Relaxed structures from a DFT study of Sc on Al's site at the antiphase boundary on (112) in NiAl (Pm-3m)

They can include metastable forms and reference structures, such as a clean host or a free molecule. Learned potentials proposed many of the starting structures, and made any amorphous part.

A guest at one site (Al83Ni84Sc), relaxed in r2SCAN:
168
Lattice="8.1003 0 0 0 9.9208 0 -2.0251 -2.4997 24.6949" pbc="T T T"
Al 2.025 0.831 0.504
Al 6.076 0.831 0.504
Ni 2.025 3.312 0.507
Ni 6.075 3.313 0.508
Al 2.025 5.791 0.505
Al 6.075 5.791 0.505
Ni 2.025 8.271 0.509
Ni 6.075 8.271 0.508
Ni 4.05 1.649 1.668
Ni 0 1.651 1.668
Al 0 4.133 1.671
Al 4.05 4.131 1.672
Ni 0 6.612 1.672
Ni 4.05 6.609 1.674
Al 0 9.092 1.67
Al 4.05 9.09 1.67
Ni 2.026 -0.008 2.837
Ni 6.074 -0.008 2.837
Al 2.026 2.473 2.836
Al 6.075 2.472 2.835
Ni 2.026 4.954 2.842
Ni 6.075 4.953 2.842
Al 2.025 7.431 2.838
Al 6.076 7.431 2.838
Al 0 0.816 3.999
Al 4.05 0.813 4
Ni 0 3.293 3.997
Ni 4.051 3.287 4.002
Al 0 5.774 4.009
Al 4.051 5.771 4.008
Ni 0 8.251 3.999
Ni 4.051 8.251 3.998
Ni 2.029 1.639 5.169
Ni 6.072 1.639 5.169
Al 2.025 4.119 5.171
Al 6.076 4.119 5.171
Ni 2.026 6.598 5.176
Ni 6.075 6.598 5.176
Al 2.025 9.08 5.163
Al 6.076 9.08 5.163
Ni 0 -0.01 6.322
Ni 4.051 -0.014 6.329
Al 0 2.466 6.333
Al 4.051 2.462 6.346
Ni 0 4.944 6.347
Ni 4.051 4.944 6.346
Al 0 7.418 6.344
Al 4.05 7.415 6.339
Al 2.025 0.812 7.498
Al 6.075 0.812 7.498
Ni 2.03 3.291 7.496
Ni 6.071 3.292 7.497
Al 2.026 5.767 7.51
Al 6.074 5.767 7.51
Ni 2.032 8.246 7.476
Ni 6.068 8.247 7.476
Al 0 9.028 8.65
Ni 0 1.618 8.665
Ni 4.05 1.62 8.706
Al 0 4.076 8.69
Al 4.051 4.08 8.697
Ni 0 6.557 8.71
Ni 4.05 6.57 8.713
Al 4.05 9.032 8.657
Ni 2.066 -0.024 9.761
Ni 6.033 -0.023 9.762
Al 2.031 2.517 9.838
Al 6.071 2.518 9.839
Ni 2.028 4.97 9.802
Ni 6.072 4.972 9.802
Al 2.021 7.476 9.815
Al 6.08 7.477 9.816
Sc 0 0.645 11.046
Al 4.05 0.655 10.974
Al 0 5.603 10.977
Al 4.05 5.621 10.978
Ni 4.05 3.143 11.115
Ni 0.002 3.186 11.104
Ni 0.001 8.004 11.096
Ni 4.049 8.092 11.067
Ni 2.06 -0.657 12.311
Ni 6.039 -0.659 12.311
Ni 2.022 4.333 12.279
Ni 6.08 4.331 12.279
Al 2.092 1.863 12.43
Al 6.008 1.86 12.43
Al 2.024 6.79 12.39
Al 6.077 6.788 12.39
Al 0 4.925 13.548
Al 4.05 4.938 13.548
Al 4.05 -0.007 13.572
Ni 0 2.451 13.562
Ni 4.05 2.513 13.625
Ni 0 7.456 13.564
Ni 4.05 7.463 13.556
Al -0.001 -0.048 13.653
Ni 2.033 0.876 14.681
Ni 6.066 0.875 14.681
Al 2.017 3.37 14.698
Al 6.083 3.37 14.698
Ni 2.028 5.837 14.652
Ni 6.072 5.836 14.652
Al 2.03 8.315 14.702
Al 6.07 8.315 14.702
Ni 0 -0.829 15.92
Ni 4.05 -0.805 15.889
Al 0 1.671 15.877
Al 4.05 1.677 15.885
Ni 0 4.141 15.876
Ni 4.05 4.156 15.884
Al 0 6.627 15.86
Al 4.05 6.638 15.858
Al 2.026 0.02 17.038
Al 6.074 0.019 17.038
Ni 2.022 2.497 17.039
Ni 6.077 2.496 17.04
Al 2.024 4.984 17.023
Al 6.076 4.983 17.023
Ni 2.023 7.453 17.038
Ni 6.076 7.453 17.039
Al 0 -1.647 18.219
Al 4.05 -1.64 18.206
Ni 0 0.838 18.208
Ni 4.05 0.844 18.204
Al 0 3.319 18.206
Al 4.05 3.324 18.205
Ni -0.001 5.795 18.198
Ni 4.05 5.803 18.188
Ni 2.026 -0.81 19.381
Ni 6.073 -0.811 19.381
Al 2.025 1.667 19.371
Al 6.075 1.667 19.371
Ni 2.023 4.151 19.372
Ni 6.076 4.152 19.372
Al 2.026 6.626 19.369
Al 6.074 6.626 19.369
Al 0 0.007 20.54
Al 4.05 0.009 20.539
Ni 0 2.486 20.535
Ni 4.05 2.49 20.533
Al 0 4.967 20.536
Al 4.05 4.97 20.533
Ni 0 7.445 20.54
Ni 4.05 7.448 20.535
Al 2.026 -1.652 21.705
Al 6.074 -1.653 21.705
Ni 2.024 0.828 21.705
Ni 6.076 0.828 21.704
Al 2.025 3.309 21.702
Al 6.075 3.309 21.702
Ni 2.024 5.79 21.704
Ni 6.076 5.79 21.703
Ni 0 -0.832 22.866
Ni 4.05 -0.831 22.867
Al 0 1.649 22.87
Al 4.05 1.65 22.868
Ni 0 4.128 22.865
Ni 4.051 4.128 22.864
Al 0 6.608 22.871
Al 4.05 6.609 22.869
Al 2.025 -0.01 24.035
Al 6.075 -0.01 24.035
Ni 2.025 2.469 24.034
Ni 6.075 2.47 24.034
Al 2.025 4.949 24.035
Al 6.075 4.95 24.035
Ni 2.025 7.43 24.035
Ni 6.075 7.431 24.034

A guest at one site (Al83Ni84Sc), relaxed in r2SCAN:
168
Lattice="8.1003 0 0 0 9.9208 0 -2.0251 -2.4997 24.6949" pbc="T T T"
Al 2.025 0.833 0.503
Al 6.075 0.833 0.504
Ni 2.025 3.313 0.505
Ni 6.075 3.314 0.505
Al 2.025 5.795 0.501
Al 6.075 5.794 0.503
Ni 2.025 8.276 0.507
Ni 6.075 8.273 0.508
Ni -0.001 1.656 1.67
Ni 4.051 1.655 1.671
Al 0 4.137 1.668
Al 4.05 4.137 1.668
Ni -0.001 6.618 1.67
Ni 4.052 6.617 1.671
Al 0 9.097 1.67
Al 4.05 9.096 1.671
Ni 2.025 0.002 2.839
Ni 6.076 0.001 2.842
Al 2.025 2.481 2.833
Al 6.075 2.479 2.835
Ni 2.025 4.963 2.834
Ni 6.075 4.958 2.839
Al 2.026 7.441 2.836
Al 6.075 7.439 2.84
Al 0.001 0.823 4.003
Al 4.05 0.823 4.004
Ni 0 3.299 3.997
Ni 4.051 3.299 3.998
Al 0 5.785 4.003
Al 4.051 5.784 4.003
Ni 0.001 8.261 4.003
Ni 4.05 8.26 4.003
Ni 2.025 1.655 5.163
Ni 6.076 1.651 5.169
Al 2.025 4.138 5.158
Al 6.076 4.131 5.169
Ni 2.025 6.618 5.17
Ni 6.076 6.609 5.182
Al 2.026 9.096 5.169
Al 6.075 9.087 5.169
Ni 0 -0.008 6.331
Ni 4.05 -0.009 6.332
Al 0.006 2.474 6.345
Al 4.044 2.473 6.345
Ni -0.001 4.962 6.331
Ni 4.052 4.961 6.332
Al 0 7.432 6.348
Al 4.051 7.432 6.348
Al 2.025 0.833 7.506
Al 6.075 0.804 7.49
Ni 2.025 3.335 7.479
Ni 6.076 3.291 7.482
Al 2.025 5.799 7.496
Al 6.076 5.774 7.523
Ni 2.025 8.273 7.491
Ni 6.076 8.251 7.5
Al 0.003 -0.853 8.684
Al 4.047 -0.853 8.685
Ni -0.038 1.627 8.689
Ni 4.087 1.628 8.689
Al -0.024 4.128 8.672
Al 4.074 4.127 8.673
Ni 0 6.609 8.719
Ni 4.051 6.607 8.719
Ni 2.024 0.005 9.803
Ni 6.075 -0.016 9.786
Al 6.075 2.501 9.805
Ni 6.076 4.957 9.84
Ni 2.025 5.113 9.789
Al 2.025 7.533 9.841
Al 6.076 7.476 9.824
Sc 2.025 2.581 9.943
Al -0.018 0.659 10.988
Al 4.067 0.658 10.987
Al 0 5.616 10.989
Al 4.051 5.614 10.989
Ni -0.019 8.088 11.103
Ni 4.071 8.086 11.102
Ni -0.138 3.158 11.17
Ni 4.188 3.155 11.17
Ni 2.027 -0.671 12.257
Ni 6.074 -0.615 12.269
Ni 2.026 4.259 12.279
Ni 6.073 4.381 12.343
Al 6.075 1.848 12.405
Al 2.026 6.762 12.384
Al 6.075 6.812 12.391
Al 2.027 1.753 12.512
Al 0 -0.06 13.551
Al 4.05 -0.058 13.552
Ni 0.002 2.463 13.592
Ni 4.05 2.467 13.595
Al 0.01 4.907 13.556
Al 4.039 4.91 13.557
Ni 0.007 7.414 13.566
Ni 4.043 7.417 13.566
Ni 2.025 0.823 14.707
Ni 6.076 0.858 14.654
Al 2.025 3.337 14.712
Al 6.076 3.353 14.697
Ni 2.024 5.808 14.656
Ni 6.075 5.826 14.661
Al 2.025 8.291 14.681
Al 6.075 8.311 14.679
Ni 0.006 -0.832 15.878
Ni 4.044 -0.831 15.878
Al -0.003 1.652 15.873
Al 4.053 1.652 15.874
Ni 0.002 4.132 15.888
Ni 4.048 4.133 15.888
Al 0 6.615 15.859
Al 4.05 6.615 15.859
Al 2.025 -0.004 17.041
Al 6.075 0.005 17.021
Ni 2.025 2.475 17.045
Ni 6.075 2.481 17.031
Al 2.025 4.963 17.028
Al 6.075 4.968 17.024
Ni 2.025 7.43 17.026
Ni 6.075 7.442 17.014
Al -0.001 -1.655 18.199
Al 4.051 -1.655 18.199
Ni -0.003 0.826 18.204
Ni 4.052 0.825 18.204
Al -0.002 3.306 18.205
Al 4.051 3.306 18.206
Ni 0.001 5.787 18.194
Ni 4.048 5.785 18.194
Ni 2.025 -0.825 19.375
Ni 6.075 -0.82 19.367
Al 2.025 1.652 19.371
Al 6.075 1.656 19.366
Ni 2.025 4.137 19.372
Ni 6.075 4.143 19.37
Al 2.025 6.614 19.364
Al 6.075 6.618 19.359
Al -0.001 -0.002 20.536
Al 4.051 -0.002 20.536
Ni -0.001 2.478 20.533
Ni 4.05 2.478 20.535
Al -0.001 4.961 20.532
Al 4.05 4.961 20.532
Ni 0 7.44 20.53
Ni 4.05 7.44 20.53
Al 2.025 -1.66 21.702
Al 6.075 -1.657 21.699
Ni 2.025 0.822 21.703
Ni 6.075 0.826 21.702
Al 2.024 3.302 21.701
Al 6.076 3.305 21.699
Ni 2.025 5.782 21.698
Ni 6.075 5.786 21.697
Ni 0 -0.835 22.864
Ni 4.051 -0.836 22.865
Al 0 1.645 22.868
Al 4.05 1.645 22.868
Ni 0 4.124 22.862
Ni 4.05 4.123 22.861
Al 0 6.605 22.867
Al 4.05 6.605 22.867
Al 2.025 -0.012 24.034
Al 6.076 -0.011 24.033
Ni 2.026 2.469 24.031
Ni 6.075 2.471 24.031
Al 2.025 4.949 24.032
Al 6.075 4.951 24.031
Ni 2.026 7.428 24.034
Ni 6.074 7.43 24.032

A guest at one site (Al83Ni84Sc), relaxed in r2SCAN:
168
Lattice="8.1003 0 0 0 9.9208 0 -2.0251 -2.4997 24.6949" pbc="T T T"
Al 2.026 0.831 0.498
Al 6.075 0.83 0.499
Ni 2.026 3.312 0.506
Ni 6.074 3.311 0.505
Al 2.025 5.79 0.503
Al 6.075 5.79 0.503
Ni 2.026 8.271 0.504
Ni 6.074 8.27 0.504
Ni 4.05 1.65 1.67
Ni 0 1.656 1.661
Al 0 4.135 1.67
Al 4.05 4.132 1.672
Ni 0 6.614 1.668
Ni 4.051 6.616 1.67
Al 0 9.096 1.663
Al 4.05 9.094 1.664
Ni 2.029 -0.003 2.834
Ni 6.071 -0.003 2.834
Al 2.025 2.478 2.835
Al 6.075 2.478 2.835
Ni 2.025 4.956 2.842
Ni 6.076 4.957 2.842
Al 2.024 7.436 2.835
Al 6.077 7.436 2.835
Al 0 0.832 3.984
Al 4.05 0.824 4.008
Ni 0 3.3 4.002
Ni 4.051 3.296 4.006
Al 0 5.784 4.007
Al 4.05 5.778 4.002
Ni 0 8.266 3.987
Ni 4.05 8.26 3.99
Ni 2.026 1.656 5.171
Ni 6.075 1.656 5.171
Al 2.025 4.13 5.174
Al 6.076 4.13 5.174
Ni 2.031 6.603 5.168
Ni 6.07 6.603 5.169
Al 2.024 9.093 5.169
Al 6.077 9.093 5.169
Ni 0 0.024 6.286
Ni 4.05 -0.008 6.336
Ni 0 4.955 6.348
Ni 4.051 4.955 6.346
Al 0 7.426 6.326
Al 4.05 7.421 6.326
Al 0 2.478 6.358
Al 4.051 2.472 6.36
Al 2.047 0.852 7.513
Al 6.053 0.852 7.513
Ni 2.028 3.331 7.506
Ni 6.072 3.331 7.506
Al 2.023 5.797 7.518
Al 6.078 5.797 7.518
Ni 2.081 8.256 7.476
Ni 6.018 8.255 7.476
Sc 0 -0.837 8.703
Al 4.05 -0.836 8.707
Ni 0 1.706 8.739
Ni 4.051 1.661 8.747
Al 0 4.121 8.701
Al 4.051 4.119 8.7
Ni 0 6.553 8.728
Ni 4.05 6.602 8.712
Al 2.024 2.561 9.845
Al 6.077 2.561 9.845
Ni 2.03 4.991 9.816
Ni 6.072 4.991 9.818
Ni 2.063 0.073 9.86
Ni 6.038 0.073 9.861
Al 2.058 7.493 9.858
Al 6.043 7.494 9.858
Al 0.001 0.729 11.045
Al 4.05 0.699 11.025
Al 0.001 5.654 10.997
Al 4.05 5.655 10.992
Ni 0 3.187 11.115
Ni 4.05 3.164 11.114
Ni 4.05 8.124 11.136
Ni 0 8.103 11.157
Ni 2.015 -0.629 12.285
Ni 6.085 -0.631 12.284
Ni 2.028 4.334 12.275
Ni 6.072 4.333 12.276
Al 2.042 1.843 12.404
Al 6.059 1.842 12.403
Al 2.023 6.796 12.412
Al 6.078 6.794 12.412
Al 0 4.887 13.541
Al 4.05 4.895 13.544
Al 0 -0.078 13.564
Al 4.05 -0.072 13.552
Ni 0 2.426 13.557
Ni 4.05 2.447 13.587
Ni 0 7.397 13.603
Ni 4.05 7.402 13.583
Ni 2.027 0.846 14.657
Ni 6.073 0.845 14.657
Al 2.022 3.337 14.682
Al 6.078 3.336 14.682
Ni 2.023 5.801 14.659
Ni 6.078 5.801 14.66
Al 2.026 8.296 14.691
Al 6.074 8.296 14.691
Ni 0 -0.842 15.887
Ni 4.05 -0.838 15.879
Al 0 1.643 15.857
Al 4.05 1.644 15.864
Ni -0.001 4.119 15.872
Ni 4.05 4.122 15.871
Al 0 6.599 15.871
Al 4.05 6.603 15.862
Al 2.025 -0.003 17.022
Al 6.074 -0.003 17.022
Ni 2.023 2.47 17.023
Ni 6.077 2.471 17.023
Al 2.025 4.955 17.021
Al 6.075 4.955 17.022
Ni 2.025 7.43 17.031
Ni 6.074 7.43 17.029
Al 0 -1.663 18.202
Al 4.05 -1.662 18.2
Ni 0 0.817 18.192
Ni 4.05 0.819 18.194
Al 0 3.298 18.197
Al 4.05 3.299 18.196
Ni 0 5.778 18.199
Ni 4.05 5.777 18.192
Ni 2.025 -0.829 19.367
Ni 6.075 -0.829 19.367
Al 2.025 1.649 19.359
Al 6.075 1.649 19.359
Ni 2.024 4.133 19.367
Ni 6.076 4.133 19.366
Al 2.026 6.608 19.363
Al 6.074 6.608 19.363
Al -0.001 -0.006 20.529
Al 4.05 -0.006 20.53
Ni 0 2.472 20.526
Ni 4.05 2.473 20.526
Al 0 4.953 20.532
Al 4.05 4.954 20.53
Ni 0 7.433 20.529
Ni 4.05 7.434 20.529
Al 2.025 -1.663 21.697
Al 6.075 -1.663 21.697
Ni 2.025 0.817 21.695
Ni 6.075 0.819 21.696
Al 2.025 3.296 21.697
Al 6.075 3.298 21.697
Ni 2.025 5.777 21.699
Ni 6.075 5.779 21.697
Ni 0.001 -0.84 22.858
Ni 4.05 -0.838 22.86
Al 0 1.641 22.864
Al 4.05 1.641 22.864
Ni 0.001 4.119 22.862
Ni 4.05 4.119 22.86
Al -0.001 6.601 22.864
Al 4.051 6.601 22.864
Al 2.024 -0.015 24.03
Al 6.076 -0.013 24.028
Ni 2.025 2.464 24.033
Ni 6.075 2.468 24.03
Al 2.025 4.944 24.03
Al 6.075 4.946 24.03
Ni 2.025 7.425 24.028
Ni 6.075 7.427 24.029

A guest at one site (Al83Ni84Sc), relaxed in r2SCAN:
168
Lattice="8.1003 0 0 0 9.9208 0 -2.0251 -2.4997 24.6949" pbc="T T T"
Sc 2.025 0.837 0.512
Al 6.075 0.837 0.508
Ni 6.075 3.33 0.531
Ni 2.025 3.379 0.515
Al 2.025 5.797 0.509
Al 6.075 5.798 0.509
Ni 2.025 8.217 0.512
Ni 6.075 8.266 0.496
Ni -0.055 1.689 1.72
Ni 4.106 1.69 1.719
Al 0.003 4.148 1.688
Al 4.048 4.148 1.688
Ni -0.003 6.617 1.683
Ni 4.055 6.617 1.683
Al -0.024 9.09 1.696
Al 4.074 9.09 1.697
Ni 2.025 -0.005 2.926
Ni 6.076 0.034 2.874
Al 2.026 2.514 2.884
Al 6.076 2.519 2.886
Ni 2.025 4.992 2.862
Ni 6.076 4.991 2.859
Al 2.026 7.46 2.858
Al 6.075 7.467 2.853
Al 0.003 0.849 4.038
Al 4.048 0.849 4.038
Ni -0.005 3.334 4.037
Ni 4.056 3.334 4.037
Al 0 5.811 4.03
Al 4.051 5.811 4.03
Ni -0.001 8.282 4.037
Ni 4.052 8.281 4.037
Ni 2.026 1.674 5.219
Ni 6.076 1.68 5.214
Al 2.025 4.159 5.198
Al 6.076 4.167 5.202
Ni 2.026 6.638 5.201
Ni 6.076 6.643 5.197
Al 2.026 9.11 5.224
Al 6.076 9.12 5.197
Ni -0.003 0.031 6.378
Ni 4.055 0.031 6.379
Al 0.002 2.505 6.379
Al 4.049 2.505 6.379
Ni 0 4.992 6.369
Ni 4.051 4.991 6.369
Al 0 7.463 6.38
Al 4.051 7.463 6.379
Al 2.026 0.854 7.544
Al 6.076 0.858 7.542
Ni 2.026 3.338 7.521
Ni 6.075 3.339 7.52
Al 2.025 5.815 7.537
Al 6.075 5.819 7.534
Ni 2.026 8.295 7.53
Ni 6.076 8.305 7.52
Al 0.001 -0.834 8.716
Al 4.05 -0.834 8.716
Ni 0 1.658 8.742
Ni 4.051 1.659 8.742
Al 0.001 4.128 8.71
Al 4.05 4.128 8.71
Ni 0 6.618 8.74
Ni 4.05 6.619 8.741
Ni 2.026 0.057 9.826
Ni 6.075 0.058 9.824
Al 2.026 2.568 9.848
Al 6.076 2.571 9.848
Ni 2.025 5.014 9.824
Ni 6.075 5.019 9.818
Al 6.076 7.53 9.847
Al 2.025 7.528 9.852
Al 0 0.675 10.996
Al 4.051 0.676 10.997
Al -0.001 5.635 10.995
Al 4.051 5.636 10.995
Ni 0 3.145 11.11
Ni 4.051 3.146 11.11
Ni -0.001 8.102 11.114
Ni 4.052 8.102 11.113
Ni 2.025 -0.659 12.269
Ni 6.075 -0.654 12.269
Ni 2.025 4.301 12.27
Ni 6.075 4.306 12.267
Al 2.025 1.81 12.386
Al 6.076 1.813 12.386
Al 2.025 6.769 12.389
Al 6.075 6.774 12.387
Al 0 -0.084 13.533
Al 4.05 -0.085 13.533
Al 0 4.877 13.533
Al 4.05 4.875 13.534
Ni 0 2.429 13.558
Ni 4.05 2.426 13.557
Ni 0 7.389 13.56
Ni 4.05 7.387 13.561
Ni 2.025 0.827 14.639
Ni 6.075 0.829 14.639
Ni 2.025 5.786 14.642
Ni 6.075 5.787 14.64
Al 2.025 3.318 14.669
Al 6.075 3.319 14.669
Al 2.025 8.279 14.669
Al 6.075 8.28 14.669
Al 0 1.63 15.841
Al 4.05 1.628 15.843
Al 0 6.589 15.844
Al 4.05 6.587 15.844
Ni 0 -0.854 15.858
Ni 4.05 -0.856 15.858
Ni 0 4.108 15.86
Ni 4.05 4.103 15.862
Al 2.025 -0.018 17.001
Al 6.075 -0.018 17.001
Ni 2.026 2.456 17.008
Ni 6.074 2.456 17.007
Al 2.025 4.941 17.006
Al 6.075 4.941 17.005
Ni 2.026 7.415 17.007
Ni 6.074 7.415 17.007
Al 0 -1.674 18.175
Al 4.05 -1.677 18.177
Ni -0.001 0.808 18.168
Ni 4.05 0.8 18.177
Al 0 3.286 18.182
Al 4.05 3.283 18.184
Ni -0.001 5.765 18.175
Ni 4.05 5.766 18.178
Ni 2.029 -0.843 19.345
Ni 6.071 -0.842 19.345
Al 2.025 1.636 19.342
Al 6.075 1.636 19.342
Al 2.023 6.594 19.343
Al 6.076 6.594 19.342
Ni 2.025 4.117 19.355
Ni 6.075 4.118 19.355
Al 0 -0.009 20.491
Al 4.05 -0.019 20.516
Ni 0 2.463 20.516
Ni 4.05 2.458 20.519
Al 0 4.943 20.516
Al 4.05 4.935 20.512
Ni -0.001 7.427 20.498
Ni 4.05 7.421 20.503
Al 2.022 -1.675 21.679
Al 6.077 -1.675 21.679
Ni 2.026 0.81 21.675
Ni 6.073 0.81 21.675
Al 2.025 3.283 21.688
Al 6.075 3.283 21.688
Ni 2.03 5.758 21.676
Ni 6.069 5.758 21.676
Ni 4.05 -0.862 22.839
Ni 0 -0.825 22.79
Al -0.001 6.579 22.832
Al 4.05 6.574 22.83
Al -0.001 1.631 22.859
Al 4.05 1.626 22.863
Ni 0 4.101 22.852
Ni 4.05 4.102 22.855
Al 2.049 0.003 24.018
Al 6.051 0.003 24.018
Ni 2.029 2.476 24.032
Ni 6.07 2.476 24.033
Al 2.022 4.945 24.027
Al 6.078 4.945 24.027
Ni 2.079 7.403 23.995
Ni 6.02 7.403 23.996

A guest at one site (Al83Ni84Sc), relaxed in r2SCAN:
168
Lattice="8.1003 0 0 0 9.9208 0 -2.0251 -2.4997 24.6949" pbc="T T T"
Al 2.002 0.824 0.527
Al 6.099 0.824 0.527
Al 2.028 5.803 0.518
Al 6.073 5.803 0.518
Ni 2.021 8.273 0.517
Ni 6.08 8.273 0.517
Ni 1.971 3.346 0.554
Ni 6.13 3.346 0.554
Ni 0 1.687 1.703
Al 0 4.173 1.717
Al 4.051 4.168 1.715
Ni 0 6.644 1.687
Ni 4.05 6.645 1.69
Al 0 9.121 1.684
Al 4.051 9.114 1.688
Ni 4.051 1.648 1.754
Ni 2.024 0.018 2.873
Ni 6.077 0.018 2.874
Al 2.028 2.501 2.867
Al 6.073 2.502 2.867
Ni 2.02 4.992 2.873
Ni 6.081 4.992 2.873
Al 2.025 7.464 2.858
Al 6.076 7.464 2.858
Al 0 0.847 4.033
Ni 0.001 3.324 4.038
Ni 4.051 3.317 4.044
Al 0 5.814 4.037
Al 4.05 5.807 4.032
Ni 0 8.287 4.021
Ni 4.051 8.282 4.025
Al 4.05 0.837 4.058
Ni 2.022 1.681 5.208
Ni 6.08 1.68 5.208
Al 2.027 4.161 5.199
Al 6.074 4.161 5.199
Ni 2.026 6.641 5.198
Ni 6.076 6.641 5.198
Al 2.025 9.118 5.201
Al 6.076 9.119 5.2
Ni 0 0.032 6.371
Ni 4.051 0.024 6.381
Al 0 2.502 6.38
Al 4.051 2.5 6.382
Ni 0 4.987 6.37
Ni 4.051 4.988 6.372
Al 0 7.464 6.372
Al 4.051 7.461 6.374
Al 2.025 0.854 7.539
Al 6.076 0.855 7.538
Ni 2.025 3.338 7.519
Ni 6.077 3.339 7.52
Al 2.025 5.816 7.533
Al 6.076 5.817 7.533
Ni 2.025 8.297 7.519
Ni 6.077 8.298 7.519
Al 0.001 -0.835 8.71
Al 4.05 -0.837 8.713
Ni 0 1.657 8.741
Ni 4.051 1.655 8.741
Al 0 4.126 8.71
Al 4.051 4.125 8.71
Ni 0 6.619 8.736
Ni 4.05 6.615 8.739
Ni 2.025 0.054 9.823
Ni 6.076 0.054 9.822
Al 2.026 2.568 9.846
Al 6.075 2.569 9.846
Ni 2.024 5.016 9.818
Ni 6.076 5.018 9.818
Al 2.025 7.527 9.846
Al 6.076 7.528 9.846
Al 0 0.673 10.993
Al 4.05 0.673 10.993
Al 0.001 5.634 10.992
Al 4.05 5.633 10.992
Ni 0.001 3.141 11.108
Ni 4.049 3.14 11.109
Ni 0.001 8.102 11.113
Ni 4.05 8.101 11.111
Ni 2.026 -0.659 12.268
Ni 6.074 -0.66 12.269
Ni 2.025 4.301 12.266
Ni 6.075 4.3 12.264
Al 2.025 1.809 12.384
Al 6.075 1.809 12.384
Al 2.025 6.769 12.385
Al 6.075 6.768 12.385
Al 0 -0.087 13.531
Al 4.049 -0.086 13.531
Al -0.001 4.874 13.53
Al 4.05 4.875 13.53
Ni -0.001 2.427 13.555
Ni 4.051 2.427 13.554
Ni -0.001 7.384 13.559
Ni 4.051 7.386 13.559
Ni 2.025 0.826 14.636
Ni 6.075 0.824 14.635
Ni 2.025 5.787 14.638
Ni 6.075 5.783 14.641
Al 2.025 3.319 14.664
Al 6.075 3.316 14.666
Al 2.025 8.277 14.667
Al 6.075 8.276 14.667
Al -0.001 1.626 15.838
Al 4.05 1.627 15.838
Al -0.001 6.585 15.844
Al 4.05 6.586 15.844
Ni -0.001 -0.858 15.857
Ni 4.05 -0.857 15.857
Ni -0.002 4.104 15.857
Ni 4.051 4.105 15.857
Al 2.025 -0.018 16.995
Al 6.075 -0.021 16.997
Ni 6.075 2.449 17.006
Ni 2.024 2.457 16.996
Al 2.025 4.941 17.003
Al 6.075 4.938 17.005
Ni 2.024 7.414 17.005
Ni 6.075 7.415 17.007
Al 0.001 -1.68 18.178
Al 4.048 -1.68 18.178
Ni -0.004 0.801 18.169
Ni 4.054 0.801 18.169
Al -0.001 3.283 18.176
Al 4.05 3.283 18.176
Ni -0.001 5.761 18.179
Ni 4.05 5.761 18.179
Ni 2.024 -0.836 19.333
Ni 6.075 -0.842 19.339
Al 2.025 1.644 19.319
Al 6.075 1.635 19.344
Al 2.025 6.595 19.344
Al 6.075 6.588 19.34
Ni 2.025 4.12 19.352
Ni 6.075 4.115 19.356
Al 0.002 -0.02 20.51
Al 4.047 -0.02 20.51
Ni -0.002 2.463 20.503
Ni 4.051 2.463 20.504
Al -0.001 4.938 20.519
Al 4.05 4.938 20.518
Ni -0.006 7.41 20.504
Ni 4.055 7.41 20.504
Ni 2.025 0.833 21.623
Al 2.025 -1.687 21.662
Al 6.075 -1.692 21.659
Ni 6.075 0.794 21.674
Al 2.025 3.288 21.688
Al 6.075 3.281 21.693
Ni 2.025 5.757 21.687
Ni 6.075 5.758 21.69
Ni -0.055 -0.865 22.823
Ni 4.105 -0.864 22.823
Al -0.024 1.657 22.85
Al 4.074 1.657 22.85
Ni -0.005 4.129 22.86
Ni 4.054 4.129 22.859
Al 0.003 6.599 22.859
Al 4.047 6.599 22.859
Sc 2.025 -0.009 24.036
Al 6.075 -0.009 24.036
Ni 2.025 2.532 24.037
Al 2.025 4.951 24.036
Al 6.075 4.951 24.036
Ni 2.025 7.37 24.035
Ni 6.075 7.42 24.018
Ni 6.075 2.482 24.054
